Relaxed structures from a DFT study of N on C's site at the C core of the basal 90° Shockley partial in SiC (P63mc)

They can include metastable forms and reference structures, such as a clean host or a free molecule. Learned potentials proposed many of the starting structures, and made any amorphous part.

The defect in the dipole's cell (C447NSi448, charge +1), relaxed in r2SCAN:
896
Lattice="19.5527 -20.1928 -1.5565 17.7566 20.1928 1.5522 0 0 12.3107" pbc="T T T"
Si 8.971 -2.395 -0.18
C 8.889 -5.5 -0.063
C 17.581 -17.965 -0.014
Si 19.37 -17.342 -0.009
C 19.456 -15.449 -0.01
Si 15.939 -14.795 -0.011
Si 21.241 -14.822 -0.011
C 15.97 -12.904 -0.011
C 21.284 -12.921 -0.013
Si 14.205 -12.275 -0.012
Si 19.511 -12.287 -0.012
Si 24.85 -12.308 -0.02
C 14.205 -10.401 -0.013
C 19.521 -10.396 -0.011
C 24.866 -10.399 -0.014
Si 12.429 -9.79 -0.014
Si 17.742 -9.765 -0.011
Si 23.083 -9.755 -0.012
Si 28.433 -9.76 -0.016
C 12.412 -7.915 -0.019
C 17.721 -7.872 -0.01
C 23.076 -7.845 -0.009
C 28.442 -7.833 -0.009
Si 8.883 -7.354 -0.035
Si 14.172 -7.284 -0.012
Si 19.49 -7.241 -0.009
Si 24.858 -7.197 -0.008
Si 30.234 -7.205 -0.017
C 14.13 -5.405 -0.009
C 19.436 -5.351 -0.008
C 24.829 -5.286 -0.003
C 30.261 -5.289 -0.021
Si 10.645 -4.889 -0.02
Si 5.407 -4.815 -0.022
Si 15.876 -4.75 -0.007
Si 21.202 -4.706 -0.009
Si 32.081 -4.689 -0.012
Si 26.619 -4.617 0.031
C 10.651 -3.053 -0.01
C 5.491 -2.925 -0.019
C 15.774 -2.857 0
C 21.085 -2.811 -0.011
C 32.164 -2.783 -0.017
Si 13.991 -2.257 0.002
Si 3.788 -2.241 0.01
Si 19.267 -2.198 -0.006
Si 24.642 -2.115 0.012
Si 30.375 -2.107 -0.029
C 13.784 -0.366 0.027
C 19.054 -0.312 -0.003
C 36.013 -0.304 -0.006
C 26.564 -2.684 0.091
C 4.055 -0.346 0.071
Si 5.925 0.233 0.121
Si 11.998 0.223 0.067
Si 27.169 0.538 0.371
Si 9.424 0.168 1.188
C 8.071 -3.024 1.367
Si 25.078 0.535 1.404
N 8.983 2.108 1.399
C 20.235 -17.98 1.533
C 22.121 -15.466 1.529
C 16.807 -15.432 1.527
Si 18.584 -14.808 1.527
Si 23.916 -14.848 1.523
C 13.326 -12.882 1.528
C 18.624 -12.912 1.527
C 23.954 -12.94 1.521
Si 16.856 -12.281 1.527
Si 22.176 -12.294 1.526
C 11.549 -10.409 1.526
C 16.86 -10.397 1.527
C 22.191 -10.395 1.527
C 27.54 -10.411 1.523
Si 9.773 -9.807 1.523
Si 15.084 -9.776 1.527
Si 20.408 -9.761 1.528
Si 25.76 -9.753 1.525
C 9.764 -7.941 1.511
C 15.063 -7.892 1.525
C 20.392 -7.862 1.529
C 25.762 -7.833 1.53
Si 11.53 -7.326 1.525
Si 16.825 -7.257 1.529
Si 22.167 -7.225 1.53
Si 27.549 -7.187 1.535
C 6.257 -5.454 1.515
C 11.509 -5.462 1.528
C 16.773 -5.371 1.531
C 22.119 -5.331 1.531
C 27.557 -5.268 1.547
Si 8.028 -4.879 1.458
Si 13.244 -4.79 1.529
Si 18.528 -4.726 1.532
Si 23.892 -4.675 1.533
Si 29.385 -4.655 1.533
C 2.889 -2.871 1.541
C 13.169 -2.895 1.541
C 18.412 -2.833 1.534
C 23.775 -2.781 1.536
C 29.455 -2.759 1.533
Si 6.369 -2.361 1.526
Si 11.4 -2.321 1.525
Si 16.612 -2.218 1.541
Si 21.939 -2.175 1.533
Si 33.117 -2.173 1.527
C 21.691 -0.292 1.53
C 33.362 -0.28 1.501
Si 19.893 0.328 1.54
Si 35.162 0.336 1.524
Si 29.926 0.395 1.524
C 14.378 2.177 1.549
C 19.723 2.221 1.542
Si 5.177 2.802 1.544
Si 10.774 2.763 1.516
Si 16.155 2.822 1.545
Si 21.468 2.865 1.54
Si 31.858 2.894 1.544
C 10.672 4.643 1.53
C 5.249 4.697 1.535
C 16.065 4.711 1.542
C 21.394 4.75 1.545
C 31.921 4.78 1.543
Si 7.049 5.313 1.508
Si 12.472 5.313 1.539
Si 17.838 5.356 1.542
Si 28.425 5.459 1.548
C 7.078 7.227 1.527
C 12.439 7.22 1.54
C 17.796 7.25 1.543
C 23.118 7.284 1.547
C 28.426 7.324 1.543
Si 10.654 7.856 1.538
Si 16.013 7.87 1.543
Si 21.341 7.887 1.544
Si 26.651 7.916 1.548
C 10.657 9.77 1.542
C 16.006 9.764 1.543
C 21.328 9.766 1.542
C 26.644 9.778 1.538
Si 14.23 10.402 1.544
Si 19.558 10.396 1.543
Si 24.867 10.383 1.54
C 14.251 12.308 1.546
C 19.571 12.287 1.544
C 24.866 12.252 1.535
Si 16.04 12.929 1.546
Si 21.346 12.897 1.542
C 16.096 14.824 1.549
C 21.389 14.781 1.543
Si 17.891 15.449 1.549
Si 27.661 -2.092 1.607
C 11.158 -0.415 1.593
C 1.347 -0.317 1.55
C 16.39 -0.331 1.558
Si 3.15 0.301 1.567
Si 14.573 0.283 1.583
C 3.358 2.194 1.551
C 30.083 2.289 1.558
C 24.91 2.387 1.551
Si 26.662 2.992 1.602
C 26.664 4.848 1.573
Si 23.146 5.404 1.551
C 18.006 17.346 1.555
Si 16.256 17.994 1.552
C 28.156 -0.239 1.737
C 6.744 -0.519 1.753
C 8.273 -0.494 2.451
Si 8.814 -2.355 2.904
Si 8.882 -7.341 3.045
C 8.879 -5.477 3.019
Si 10.619 -4.834 3.049
Si 24.682 -2.119 3.044
C 24.409 -0.237 3.001
C 30.82 -0.248 3.015
Si 22.553 0.36 3.049
Si 7.913 2.741 3.009
C 7.957 4.636 3.019
C 17.577 -17.964 3.066
Si 19.367 -17.341 3.069
C 19.454 -15.448 3.067
Si 15.949 -14.781 3.067
Si 21.24 -14.821 3.067
C 15.977 -12.897 3.067
C 21.283 -12.921 3.065
Si 14.208 -12.277 3.068
Si 19.51 -12.287 3.066
Si 24.853 -12.31 3.058
C 14.207 -10.403 3.066
C 19.52 -10.396 3.067
C 24.867 -10.4 3.064
Si 12.432 -9.795 3.064
Si 17.741 -9.767 3.067
Si 23.084 -9.756 3.066
Si 28.433 -9.759 3.065
C 12.418 -7.925 3.059
C 17.72 -7.874 3.068
C 23.077 -7.846 3.068
C 28.442 -7.832 3.074
Si 14.174 -7.285 3.063
Si 19.489 -7.242 3.068
Si 24.858 -7.199 3.068
Si 30.234 -7.205 3.075
C 14.133 -5.406 3.064
C 19.435 -5.352 3.071
C 24.832 -5.289 3.069
C 30.263 -5.289 3.084
Si 5.407 -4.82 3.064
Si 15.875 -4.748 3.07
Si 21.2 -4.708 3.07
Si 32.088 -4.697 3.074
Si 26.622 -4.62 3.076
C 5.496 -2.939 3.072
C 10.577 -2.933 3.055
C 15.77 -2.853 3.077
C 21.08 -2.816 3.071
C 32.183 -2.802 3.078
C 26.572 -2.688 3.078
Si 3.783 -2.251 3.08
Si 13.982 -2.25 3.086
Si 19.264 -2.199 3.074
Si 30.413 -2.111 3.07
C 13.696 -0.365 3.14
C 3.974 -0.349 3.109
C 19.044 -0.315 3.072
C 36.003 -0.302 3.075
Si 5.762 0.233 3.144
Si 0.504 0.321 3.093
Si 17.247 0.311 3.086
Si 32.564 0.361 3.052
C 6.08 2.131 3.059
C 11.643 2.116 3.08
C 17.067 2.204 3.081
C 22.353 2.247 3.081
C 32.712 2.256 3.076
C 27.526 2.378 3.148
Si 2.487 2.832 3.092
Si 13.455 2.784 3.087
Si 18.825 2.844 3.079
Si 24.07 2.93 3.101
Si 34.486 2.871 3.076
Si 29.277 3 3.093
C 13.373 4.678 3.08
C 18.739 4.73 3.08
C 24.029 4.802 3.101
C 29.3 4.852 3.083
Si 9.761 5.283 3.07
Si 15.158 5.336 3.082
Si 20.5 5.374 3.082
Si 25.782 5.446 3.107
Si 31.07 5.437 3.082
C 9.757 7.204 3.074
C 15.12 7.237 3.081
C 20.462 7.263 3.082
C 25.769 7.312 3.091
Si 7.978 7.865 3.069
Si 13.333 7.86 3.082
Si 18.683 7.878 3.081
Si 23.993 7.904 3.086
Si 29.31 7.919 3.082
C 13.331 9.765 3.082
C 18.671 9.765 3.082
C 23.983 9.771 3.079
Si 11.553 10.42 3.081
Si 16.899 10.399 3.082
Si 22.211 10.39 3.081
C 11.568 12.342 3.085
C 16.918 12.297 3.084
C 22.217 12.271 3.08
Si 18.699 12.917 3.084
Si 23.99 12.867 3.073
Si 13.366 12.951 3.084
C 18.753 14.808 3.086
C 13.412 14.851 3.085
Si 20.538 15.426 3.084
Si 15.222 15.467 3.087
C 15.329 17.366 3.088
Si 18.91 17.978 3.094
Si 11.825 0.213 3.195
Si 27.875 0.565 3.443
Si 8.339 0.211 4.292
C 8.059 -2.998 4.492
Si 29.97 0.541 4.473
C 8.802 2.081 4.487
C 20.235 -17.979 4.606
Si 22.038 -17.359 4.611
C 22.121 -15.465 4.603
C 16.805 -15.434 4.606
Si 18.583 -14.809 4.607
Si 23.917 -14.847 4.599
C 13.323 -12.888 4.607
C 18.624 -12.913 4.606
C 23.954 -12.939 4.597
Si 16.856 -12.281 4.607
Si 22.177 -12.294 4.603
C 11.55 -10.409 4.603
C 16.86 -10.397 4.607
C 22.191 -10.395 4.605
C 27.538 -10.411 4.6
Si 9.773 -9.808 4.598
Si 15.084 -9.775 4.605
Si 20.409 -9.76 4.606
Si 25.76 -9.753 4.603
C 9.766 -7.943 4.584
C 15.062 -7.89 4.604
C 20.393 -7.86 4.607
C 25.761 -7.831 4.608
Si 11.529 -7.324 4.589
Si 16.824 -7.257 4.606
Si 22.17 -7.222 4.607
Si 27.544 -7.178 4.613
C 6.258 -5.459 4.596
C 11.507 -5.456 4.582
C 16.772 -5.371 4.609
C 22.126 -5.325 4.608
C 27.535 -5.244 4.625
Si 8.021 -4.867 4.554
Si 13.249 -4.8 4.603
Si 18.527 -4.727 4.61
Si 23.904 -4.668 4.607
Si 29.339 -4.604 4.609
C 2.892 -2.865 4.621
C 13.182 -2.918 4.613
C 18.411 -2.833 4.613
C 23.809 -2.766 4.599
C 29.337 -2.63 4.605
Si 11.418 -2.366 4.627
Si 6.374 -2.302 4.608
Si 16.613 -2.218 4.617
Si 21.95 -2.172 4.603
Si 33.128 -2.174 4.609
C 1.362 -0.317 4.64
C 16.403 -0.331 4.623
C 21.692 -0.293 4.58
C 33.362 -0.282 4.607
Si 14.597 0.285 4.641
Si 19.891 0.328 4.602
Si 35.16 0.337 4.617
Si 25.118 0.388 4.6
C 3.374 2.188 4.632
C 14.391 2.179 4.621
C 19.718 2.22 4.616
C 24.957 2.286 4.632
C 30.141 2.391 4.622
Si 10.687 2.691 4.604
Si 5.201 2.785 4.633
Si 16.161 2.825 4.62
Si 21.462 2.865 4.617
Si 31.892 2.937 4.618
C 10.654 4.62 4.611
C 5.257 4.686 4.615
C 16.069 4.713 4.619
C 21.392 4.751 4.621
C 26.662 4.835 4.649
C 31.941 4.809 4.619
Si 7.058 5.297 4.595
Si 12.455 5.299 4.618
Si 17.841 5.357 4.62
Si 23.14 5.417 4.627
Si 28.425 5.448 4.631
C 7.081 7.219 4.603
C 12.435 7.215 4.618
C 17.798 7.251 4.62
C 23.114 7.291 4.624
C 28.426 7.317 4.623
Si 10.654 7.857 4.616
Si 16.014 7.871 4.62
Si 21.339 7.891 4.622
Si 26.651 7.915 4.626
C 10.657 9.771 4.618
C 16.006 9.765 4.62
C 21.327 9.768 4.62
C 26.643 9.776 4.616
Si 14.23 10.405 4.62
Si 19.557 10.396 4.621
Si 24.868 10.385 4.617
C 14.251 12.311 4.622
C 19.57 12.287 4.622
C 24.867 12.257 4.612
Si 16.04 12.93 4.623
Si 21.345 12.897 4.62
C 16.095 14.825 4.625
C 21.388 14.779 4.621
Si 17.891 15.45 4.626
C 18.005 17.349 4.632
Si 16.253 17.995 4.629
Si 27.38 -2.063 4.673
C 6.597 -0.401 4.683
Si 3.179 0.296 4.667
Si 26.668 2.974 4.676
C 11.025 -0.533 4.836
C 26.893 -0.232 4.799
C 9.485 -0.551 5.509
Si 8.975 -2.386 5.97
C 17.582 -17.965 6.142
Si 19.372 -17.342 6.147
C 19.457 -15.449 6.145
Si 15.939 -14.795 6.144
Si 21.243 -14.823 6.145
C 15.97 -12.904 6.144
C 21.285 -12.922 6.143
Si 14.205 -12.275 6.144
Si 19.512 -12.287 6.144
Si 24.852 -12.308 6.136
C 14.205 -10.401 6.143
C 19.521 -10.396 6.144
C 24.866 -10.399 6.141
Si 12.429 -9.79 6.141
Si 17.742 -9.765 6.144
Si 23.083 -9.755 6.143
Si 28.433 -9.76 6.14
C 12.412 -7.915 6.136
C 17.721 -7.872 6.145
C 23.076 -7.845 6.146
C 28.442 -7.833 6.147
Si 8.883 -7.353 6.119
Si 14.172 -7.284 6.143
Si 19.49 -7.241 6.146
Si 24.858 -7.197 6.147
Si 30.234 -7.205 6.138
C 8.889 -5.5 6.091
C 14.13 -5.405 6.146
C 19.436 -5.351 6.148
C 30.261 -5.289 6.135
Si 10.645 -4.888 6.136
Si 5.408 -4.814 6.134
Si 15.876 -4.749 6.149
Si 21.202 -4.706 6.146
Si 32.081 -4.689 6.144
C 10.653 -3.054 6.146
C 5.492 -2.925 6.136
C 21.085 -2.811 6.144
C 32.164 -2.784 6.139
Si 19.266 -2.198 6.15
Si 30.375 -2.107 6.127
C 24.232 -0.261 6.103
C 36.013 -0.303 6.149
C 30.643 -0.216 6.079
Si 22.489 0.351 6.129
Si 32.497 0.372 6.125
C 11.687 2.121 6.14
Si 7.949 2.727 6.095
C 7.959 4.644 6.125
Si 9.76 5.287 6.146
Si 7.979 7.865 6.147
C 24.829 -5.286 6.152
Si 26.619 -4.618 6.186
C 15.774 -2.857 6.156
C 26.564 -2.684 6.247
Si 13.991 -2.256 6.159
Si 3.789 -2.24 6.165
Si 24.642 -2.115 6.167
C 13.784 -0.367 6.183
C 4.058 -0.346 6.225
C 19.054 -0.312 6.152
Si 11.994 0.228 6.227
Si 0.5 0.322 6.167
Si 17.241 0.311 6.166
C 6.103 2.139 6.183
C 17.064 2.203 6.162
C 22.344 2.246 6.152
C 32.7 2.257 6.155
C 27.514 2.355 6.227
Si 13.467 2.796 6.153
Si 18.824 2.841 6.158
Si 24.064 2.934 6.155
Si 29.268 2.947 6.176
Si 34.482 2.868 6.158
C 13.381 4.688 6.155
C 18.739 4.729 6.159
C 24.026 4.804 6.159
C 29.293 4.821 6.169
Si 15.161 5.34 6.157
Si 20.5 5.373 6.16
Si 25.782 5.443 6.181
Si 31.063 5.425 6.16
C 9.759 7.21 6.152
C 15.123 7.24 6.158
C 20.462 7.262 6.16
C 25.769 7.311 6.167
Si 13.336 7.861 6.156
Si 18.683 7.878 6.16
Si 23.993 7.903 6.163
Si 29.31 7.92 6.16
C 13.333 9.765 6.158
C 18.671 9.765 6.16
C 23.983 9.771 6.157
Si 11.556 10.415 6.159
Si 16.898 10.399 6.16
Si 22.211 10.39 6.158
C 11.574 12.331 6.163
C 16.918 12.298 6.162
C 22.217 12.271 6.157
Si 13.369 12.949 6.164
Si 18.699 12.918 6.161
Si 23.991 12.865 6.152
C 13.418 14.847 6.167
C 18.753 14.809 6.164
Si 20.538 15.429 6.163
Si 15.225 15.466 6.166
C 15.336 17.364 6.169
Si 18.912 17.979 6.174
Si 5.932 0.241 6.277
Si 27.169 0.538 6.526
Si 9.408 0.204 7.357
C 8.072 -3.026 7.516
Si 8.029 -4.878 7.611
Si 25.078 0.535 7.559
C 8.969 2.095 7.569
C 20.236 -17.98 7.689
C 22.122 -15.467 7.686
C 16.807 -15.432 7.682
Si 23.919 -14.85 7.677
Si 18.584 -14.808 7.682
C 13.326 -12.881 7.683
C 18.624 -12.912 7.682
C 23.955 -12.941 7.678
Si 16.856 -12.281 7.682
Si 22.178 -12.294 7.681
C 11.549 -10.409 7.681
C 16.86 -10.397 7.682
C 22.192 -10.395 7.682
C 27.539 -10.411 7.679
Si 9.772 -9.807 7.679
Si 15.084 -9.776 7.682
Si 20.408 -9.761 7.683
Si 25.76 -9.754 7.68
C 9.764 -7.94 7.666
C 15.063 -7.892 7.681
C 20.392 -7.862 7.685
C 25.762 -7.833 7.685
Si 11.53 -7.326 7.681
Si 16.825 -7.257 7.684
Si 22.167 -7.225 7.685
Si 27.549 -7.187 7.69
C 6.257 -5.455 7.67
C 11.509 -5.463 7.684
C 16.773 -5.371 7.687
C 22.119 -5.331 7.687
C 27.557 -5.268 7.702
Si 13.243 -4.789 7.684
Si 18.527 -4.726 7.687
Si 23.892 -4.675 7.689
Si 29.385 -4.655 7.688
C 2.89 -2.871 7.696
C 13.168 -2.896 7.696
C 18.412 -2.833 7.69
C 23.775 -2.781 7.691
C 29.455 -2.759 7.688
Si 6.372 -2.36 7.681
Si 11.399 -2.313 7.68
Si 16.611 -2.218 7.697
Si 21.939 -2.175 7.688
Si 33.118 -2.173 7.682
C 11.155 -0.421 7.746
C 1.347 -0.317 7.705
C 16.39 -0.331 7.714
C 21.691 -0.292 7.686
C 33.362 -0.28 7.656
Si 3.151 0.301 7.722
Si 14.572 0.284 7.738
Si 19.893 0.328 7.695
Si 35.162 0.336 7.679
Si 29.926 0.395 7.679
C 3.357 2.193 7.706
C 14.379 2.178 7.705
C 19.722 2.221 7.697
C 30.083 2.289 7.714
C 24.91 2.387 7.707
Si 5.181 2.797 7.7
Si 10.754 2.76 7.669
Si 16.154 2.822 7.701
Si 21.468 2.865 7.695
Si 31.858 2.894 7.699
C 5.25 4.696 7.691
C 10.688 4.66 7.685
C 16.066 4.712 7.697
C 21.394 4.75 7.7
C 26.664 4.848 7.729
C 31.921 4.78 7.698
Si 7.054 5.31 7.665
Si 12.471 5.319 7.694
Si 17.838 5.356 7.698
Si 23.146 5.404 7.706
Si 28.425 5.459 7.703
C 7.078 7.228 7.683
C 12.443 7.227 7.696
C 17.797 7.251 7.698
C 23.117 7.284 7.702
C 28.426 7.324 7.698
Si 10.656 7.857 7.693
Si 16.014 7.871 7.698
Si 21.341 7.887 7.699
Si 26.65 7.916 7.703
C 10.658 9.772 7.697
C 16.006 9.764 7.699
C 21.328 9.766 7.697
C 26.644 9.778 7.693
Si 14.23 10.403 7.699
Si 19.558 10.396 7.698
Si 24.867 10.383 7.695
C 14.251 12.308 7.702
C 19.571 12.287 7.699
C 24.866 12.252 7.69
Si 16.04 12.93 7.701
Si 21.347 12.898 7.697
C 16.096 14.824 7.704
C 21.389 14.781 7.698
Si 17.891 15.449 7.704
C 18.006 17.346 7.71
Si 16.256 17.994 7.707
Si 27.661 -2.092 7.763
Si 26.662 2.992 7.757
C 6.747 -0.522 7.913
C 28.156 -0.239 7.892
C 8.278 -0.525 8.626
Si 8.81 -2.36 9.059
Si 7.938 2.721 9.13
C 17.577 -17.964 9.221
Si 19.367 -17.341 9.225
C 19.454 -15.448 9.222
Si 15.949 -14.781 9.222
Si 21.24 -14.822 9.221
C 15.977 -12.897 9.222
C 21.283 -12.921 9.22
Si 14.208 -12.277 9.223
Si 19.51 -12.287 9.221
Si 24.854 -12.312 9.214
C 14.207 -10.403 9.222
C 19.52 -10.396 9.222
C 24.868 -10.401 9.219
Si 12.432 -9.795 9.219
Si 17.741 -9.767 9.222
Si 23.084 -9.756 9.221
Si 28.433 -9.759 9.22
C 12.418 -7.925 9.214
C 17.72 -7.874 9.223
C 23.077 -7.846 9.223
C 28.442 -7.832 9.229
Si 8.882 -7.34 9.2
Si 14.174 -7.284 9.218
Si 19.489 -7.242 9.224
Si 24.859 -7.199 9.224
Si 30.235 -7.205 9.231
C 8.878 -5.477 9.175
C 14.133 -5.406 9.22
C 19.435 -5.352 9.226
C 24.832 -5.289 9.225
C 30.263 -5.289 9.239
Si 5.408 -4.82 9.219
Si 10.619 -4.833 9.204
Si 15.875 -4.747 9.226
Si 21.2 -4.708 9.225
Si 32.088 -4.697 9.23
Si 26.622 -4.62 9.231
C 5.497 -2.94 9.227
C 10.575 -2.935 9.211
C 15.77 -2.853 9.233
C 21.079 -2.816 9.226
C 32.183 -2.802 9.234
C 26.572 -2.688 9.234
Si 3.784 -2.25 9.235
Si 13.981 -2.249 9.24
Si 19.264 -2.199 9.229
Si 24.682 -2.119 9.2
Si 30.413 -2.111 9.225
C 19.044 -0.315 9.228
C 36.003 -0.302 9.23
C 24.409 -0.237 9.156
C 30.82 -0.248 9.17
Si 0.504 0.321 9.248
Si 17.247 0.311 9.241
Si 22.553 0.36 9.204
Si 32.564 0.361 9.207
C 6.073 2.13 9.224
C 11.66 2.12 9.241
C 17.066 2.204 9.238
C 22.352 2.247 9.236
C 32.712 2.255 9.232
Si 2.49 2.831 9.249
Si 13.454 2.785 9.243
Si 18.824 2.844 9.234
Si 34.486 2.871 9.232
Si 29.277 3 9.248
C 7.956 4.639 9.183
C 13.376 4.681 9.235
C 18.739 4.73 9.236
C 29.3 4.852 9.238
Si 9.76 5.283 9.218
Si 15.159 5.337 9.237
Si 20.5 5.374 9.238
Si 31.07 5.437 9.237
C 9.758 7.207 9.23
C 15.121 7.239 9.237
C 20.462 7.263 9.238
C 25.769 7.312 9.246
Si 7.979 7.864 9.225
Si 13.335 7.862 9.236
Si 18.683 7.878 9.237
Si 23.993 7.904 9.241
Si 29.31 7.919 9.237
C 13.331 9.767 9.238
C 18.671 9.765 9.237
C 23.983 9.771 9.235
Si 11.554 10.42 9.237
Si 16.898 10.399 9.238
Si 22.211 10.39 9.236
C 11.568 12.343 9.24
C 16.918 12.297 9.239
C 22.217 12.271 9.235
Si 18.699 12.917 9.239
Si 23.99 12.867 9.228
Si 13.366 12.952 9.239
C 18.754 14.808 9.242
C 13.412 14.851 9.24
Si 20.538 15.426 9.239
Si 15.222 15.467 9.242
C 15.329 17.366 9.244
Si 18.911 17.978 9.249
C 3.973 -0.35 9.265
C 13.697 -0.366 9.295
Si 5.762 0.238 9.299
Si 11.823 0.22 9.338
C 27.526 2.378 9.304
Si 24.07 2.93 9.256
C 24.029 4.802 9.256
Si 25.782 5.446 9.262
Si 27.875 0.565 9.598
Si 8.33 0.208 10.444
Si 29.97 0.541 10.628
C 9.765 -7.943 10.739
Si 11.528 -7.324 10.744
C 11.507 -5.456 10.737
Si 8.021 -4.869 10.711
C 8.059 -3.001 10.652
C 21.692 -0.293 10.735
C 8.797 2.08 10.677
Si 10.686 2.692 10.747
Si 7.063 5.292 10.742
C 20.234 -17.978 10.762
Si 22.037 -17.358 10.766
C 22.12 -15.464 10.759
C 16.805 -15.434 10.761
Si 18.583 -14.809 10.762
Si 23.915 -14.847 10.752
C 13.322 -12.888 10.762
C 18.623 -12.913 10.761
C 23.954 -12.939 10.753
Si 16.856 -12.281 10.762
Si 22.176 -12.294 10.758
C 11.55 -10.409 10.758
C 16.86 -10.397 10.762
C 22.191 -10.395 10.76
C 27.539 -10.412 10.755
Si 9.773 -9.808 10.754
Si 15.084 -9.775 10.76
Si 20.408 -9.76 10.761
Si 25.76 -9.753 10.758
C 15.062 -7.89 10.759
C 20.393 -7.86 10.762
C 25.761 -7.831 10.763
Si 16.824 -7.257 10.761
Si 22.17 -7.222 10.762
Si 27.544 -7.178 10.768
C 6.258 -5.46 10.752
C 16.772 -5.371 10.764
C 22.126 -5.325 10.764
C 27.535 -5.244 10.781
Si 13.249 -4.799 10.758
Si 18.527 -4.727 10.765
Si 23.904 -4.668 10.762
Si 29.339 -4.604 10.764
C 2.892 -2.866 10.776
C 13.18 -2.916 10.768
C 18.411 -2.833 10.768
C 23.809 -2.766 10.754
C 29.337 -2.63 10.761
Si 11.415 -2.366 10.78
Si 6.374 -2.303 10.762
Si 16.613 -2.218 10.772
Si 21.95 -2.172 10.758
Si 33.128 -2.174 10.764
Si 27.38 -2.063 10.829
C 6.591 -0.404 10.842
C 1.362 -0.317 10.796
C 16.403 -0.331 10.779
C 33.362 -0.282 10.762
Si 3.178 0.296 10.821
Si 14.597 0.285 10.794
Si 19.892 0.328 10.757
Si 35.16 0.337 10.772
Si 25.118 0.388 10.755
C 3.376 2.187 10.794
C 14.39 2.179 10.78
C 19.718 2.22 10.772
C 24.957 2.286 10.788
C 30.141 2.391 10.777
Si 5.206 2.783 10.782
Si 16.161 2.825 10.777
Si 21.462 2.866 10.772
Si 31.892 2.937 10.773
Si 26.668 2.974 10.831
C 10.655 4.62 10.764
C 5.259 4.685 10.774
C 16.069 4.713 10.775
C 21.392 4.751 10.776
C 26.662 4.835 10.804
C 31.941 4.809 10.774
Si 12.455 5.299 10.769
Si 17.84 5.357 10.775
Si 23.14 5.417 10.782
Si 28.425 5.448 10.787
C 7.083 7.216 10.763
C 12.435 7.215 10.773
C 17.798 7.251 10.776
C 23.114 7.291 10.779
C 28.426 7.317 10.779
Si 10.654 7.857 10.768
Si 16.014 7.871 10.775
Si 21.339 7.891 10.777
Si 26.651 7.915 10.782
C 10.657 9.771 10.774
C 16.006 9.765 10.776
C 21.327 9.768 10.775
C 26.643 9.776 10.771
Si 14.23 10.405 10.776
Si 19.557 10.396 10.776
Si 24.868 10.385 10.772
C 14.251 12.311 10.778
C 19.57 12.286 10.777
C 24.867 12.256 10.767
Si 16.04 12.93 10.778
Si 21.345 12.897 10.775
C 16.095 14.825 10.78
C 21.388 14.779 10.776
Si 17.891 15.45 10.781
C 18.005 17.349 10.787
Si 16.253 17.995 10.785
C 11.021 -0.53 10.993
C 26.893 -0.232 10.954
C 9.484 -0.539 11.672
C 30.643 -0.216 12.235
Si 7.944 2.73 12.234
C 24.232 -0.261 12.259
Si 0.499 0.322 12.322
Si 17.242 0.31 12.321
Si 22.489 0.351 12.285
Si 32.497 0.371 12.28
C 11.668 2.117 12.303
C 17.065 2.203 12.318
C 22.344 2.246 12.307
C 32.7 2.257 12.311
Si 13.467 2.796 12.31
Si 18.825 2.841 12.314
Si 24.065 2.934 12.31
Si 29.268 2.947 12.331
Si 34.482 2.868 12.313
C 7.966 4.63 12.293
C 13.377 4.685 12.311
C 18.739 4.729 12.315
C 24.027 4.804 12.314
C 29.293 4.821 12.324
Si 9.762 5.287 12.294
Si 15.161 5.339 12.312
Si 20.5 5.373 12.316
Si 25.782 5.443 12.336
Si 31.063 5.425 12.315
C 9.759 7.207 12.308
C 15.121 7.239 12.313
C 20.462 7.262 12.316
C 25.769 7.311 12.322
Si 7.978 7.865 12.302
Si 13.334 7.859 12.311
Si 18.683 7.878 12.315
Si 23.993 7.903 12.318
Si 29.31 7.92 12.315
C 13.333 9.763 12.314
C 18.671 9.765 12.315
C 23.983 9.771 12.312
Si 11.556 10.415 12.314
Si 16.898 10.399 12.315
Si 22.211 10.39 12.313
C 11.574 12.331 12.318
C 16.918 12.297 12.317
C 22.217 12.271 12.313
Si 13.369 12.949 12.319
Si 18.699 12.918 12.317
Si 23.991 12.865 12.307
C 13.418 14.847 12.322
C 18.753 14.809 12.319
Si 20.538 15.428 12.318
Si 15.225 15.466 12.321
C 15.336 17.364 12.324
Si 18.913 17.979 12.329
C 6.119 2.134 12.353
C 27.514 2.355 12.383
